Relaxed surfaces of Nb3C2S2K (P63/mmc)

Miller indices refer to the conventional cell with roughly a = 3.3 Å, c = 26.3 Å. A slab's termination, or an adsorbate's site, needn't be the most stable one. Unless it was free, the lattice is the bulk crystal's, which may come from another functional.

A (0001) slab (8 C, 4 K, 12 Nb and 8 S atoms), relaxed in r2SCAN:
32
Lattice="3.3807 0 0 0 5.8555 0 0 0 40.6893" pbc="T T F"
K 1.69 4.903 7.881
S 0 0.02 10.135
S 1.69 2.905 10.117
Nb 1.69 0.989 11.776
Nb 0 3.889 11.761
C 0 1.95 12.789
C 1.69 4.88 12.771
Nb 1.69 2.932 14.06
Nb 0 5.849 14.062
C 1.69 0.973 15.348
C 0 3.903 15.34
Nb 0 1.954 16.331
Nb 1.69 4.873 16.334
S 1.69 2.925 18.007
S 0 5.853 18.005
K 1.69 0.973 20.343
K 0 3.901 20.346
S 1.69 2.925 22.684
S 0 5.853 22.682
Nb 0 1.945 24.355
Nb 1.69 4.882 24.358
C 1.69 0.976 25.349
C 0 3.901 25.341
Nb 0 0.004 26.63
Nb 1.69 2.921 26.627
C 0 1.952 27.918
C 1.69 4.877 27.901
Nb 1.69 0.961 28.928
Nb 0 3.917 28.913
S 1.69 2.948 30.554
S 0 5.833 30.573
K 0 1.976 32.808

A (0001) slab (4 C, 2 K, 6 Nb and 4 S atoms), relaxed in r2SCAN with the first 9 atoms held:
16
Lattice="3.3807 0 0 -1.6903 2.9278 0 0 0 38.3503" pbc="T T F"
C 0 1.952 12.778
Nb 0 0 14.062
C 1.69 0.976 15.347
Nb 0 1.952 16.333
S 0 0 18.006
K 1.69 0.976 20.345
S 0 0 22.684
Nb 0 1.952 24.356
C 1.69 0.976 25.342
K 0 1.952 7.817
S 0 0 10.114
Nb 1.69 0.976 11.796
Nb 0 0 26.629
C 0 1.952 27.9
Nb 1.69 0.976 28.968
S 0 0 30.562
